Relaxed crystal structures

N2O4 (P21/c), relaxed in rev-vdW-DF2:
{"group": "P2_1/c", "cell": {"a": 5.986, "b": 4.707, "c": 6.493, "beta": 118.96}, "sites": [["N", "4e", 0.1624, 0.0051, 0.0193], ["O", "4e", 0.2033, 0.685, 0.4194], ["O", "4e", 0.2856, 0.1994, 0.1391]]}

SrO3 (Aea2), relaxed in rev-vdW-DF2:
{"group": "Aea2", "cell": {"a": 5.909, "b": 6.514, "c": 5.952}, "sites": [["Sr", "4a", 0, 0, 0], ["O", "4a", 0, 0, 0.4725], ["O", "8b", 0.1228, 0.144, 0.6182]]}

Ag3(SO4)F (P-43m), relaxed in rev-vdW-DF2:
{"group": "P-43m", "cell": {"a": 5.017}, "sites": [["Ag", "3c", 0, 0.5, 0.5], ["S", "1a", 0, 0, 0], ["O", "4e", 0.1726, 0.1726, 0.1726], ["F", "1b", 0.5, 0.5, 0.5]]}

Li2SrPbO4 (I-42m), relaxed in rev-vdW-DF2:
{"group": "I-42m", "cell": {"a": 5.513, "c": 7.009}, "sites": [["Li", "4d", 0, 0.5, 0.25], ["Sr", "2a", 0, 0, 0], ["Pb", "2b", 0, 0, 0.5], ["O", "8i", 0.2199, 0.2199, 0.3268]]}

Na2Cd2TeO6 (C2/m), relaxed in rev-vdW-DF2:
{"group": "C2/m", "cell": {"a": 5.813, "b": 9.611, "c": 5.815, "beta": 110.27}, "sites": [["Na", "4g", 0, 0.1751, 0], ["Cd", "4h", 0, 0.3384, 0.5], ["Te", "2c", 0, 0, 0.5], ["O", "4i", 0.208, 0, 0.2954], ["O", "8j", 0.2087, 0.1476, 0.7079]]}

ZnMoO4 (P2/c), relaxed in rev-vdW-DF2:
{"group": "P2/c", "cell": {"a": 4.693, "b": 5.766, "c": 4.898, "beta": 90.23}, "sites": [["Zn", "2e", 0, 0.187, 0.25], ["Mo", "2f", 0.5, 0.6875, 0.25], ["O", "4g", 0.2442, 0.1234, 0.5951], ["O", "4g", 0.2826, 0.3953, 0.0611]]}

SrO3 (P-421m), relaxed in rev-vdW-DF2:
{"group": "P-42_1m", "cell": {"a": 5.396, "c": 3.424}, "sites": [["Sr", "2a", 0, 0, 0], ["O", "2c", 0, 0.5, 0.2365], ["O", "4e", 0.1629, 0.6629, 0.4671]]}
